Relaxed point defects in Cu3SbTe4 (I-42m)

Each is one defect in a periodic cell, named by the atoms that it adds and removes. Nearby atoms may have rearranged, and its site needn't be the most stable one. Unless it was free, the lattice is the bulk crystal's, which may come from another functional.

One interstitial S atom (Cu24SSb8Te32), relaxed in r2SCAN+rVV10 with the lattice free:
65
Lattice="-0.0214 12.0391 -0.0914 6.0702 5.9187 12.0371 24.3248 -0.2228 24.1653" pbc="T T T"
Te 1.452 1.394 1.54
Te 1.382 7.478 1.594
Cu 3.013 2.964 5.874
Cu 3.048 8.946 5.902
Sb 6.003 11.98 5.894
Sb 6.085 6.025 6.183
Te 4.4 4.242 7.581
Te 4.426 10.296 7.589
Cu 6.043 14.909 8.879
Cu 6.086 8.921 8.987
Cu 8.893 11.892 9.065
Te 7.43 4.553 10.326
Te 7.224 10.633 10.512
Sb 9.091 8.9 11.847
Sb 9.092 2.879 11.952
Cu 6.054 5.922 11.99
Cu 12.18 5.72 12.086
Te 13.464 7.372 13.524
Te 13.57 1.252 13.632
Te 10.655 10.549 13.552
Te 10.763 4.384 13.683
Cu 9.197 5.952 14.92
Cu 12.108 8.99 14.942
Cu 9.054 11.939 14.961
Cu 12.132 14.811 15.009
Cu 15.104 11.99 15.081
Te 13.748 4.345 16.299
Te 10.54 7.555 16.331
Te 13.653 10.376 16.426
Te 10.552 13.401 16.416
Cu 15.836 3.703 17.653
S 16.698 5.808 17.937
Cu 15.083 8.915 17.933
Sb 18.152 11.888 18.006
Sb 18.887 5.055 18.77
Te 13.802 7.433 19.622
Te 16.538 10.166 19.619
Te 14.044 13.728 19.71
Te 16.108 15.733 20.12
Cu 18.176 8.754 20.984
Cu 15.17 11.827 21.008
Cu 18.215 14.666 21.129
Te 19.609 4.414 22.442
Te 16.794 7.11 22.359
Te 19.576 10.4 22.374
Te 16.894 12.971 22.507
Sb 21.273 8.808 24.021
Sb 21.282 2.804 24.059
Cu 18.19 5.798 24.064
Cu 24.179 5.849 24.309
Te 22.864 10.492 25.685
Te 22.819 4.4 25.875
Cu 21.15 11.931 26.906
Cu 24.38 2.785 27.079
Cu 24.3 8.907 27.098
Te 22.576 13.54 28.269
Te 26.094 10.209 28.37
Te 25.941 4.185 28.492
Te 22.685 7.516 28.481
Te 25.972 7.322 31.731
Te 26.023 13.418 31.667
Cu 27.306 17.694 33.032
Cu 27.367 11.75 33.12
Te 29.004 7.036 34.46
Te 29.044 13.054 34.524
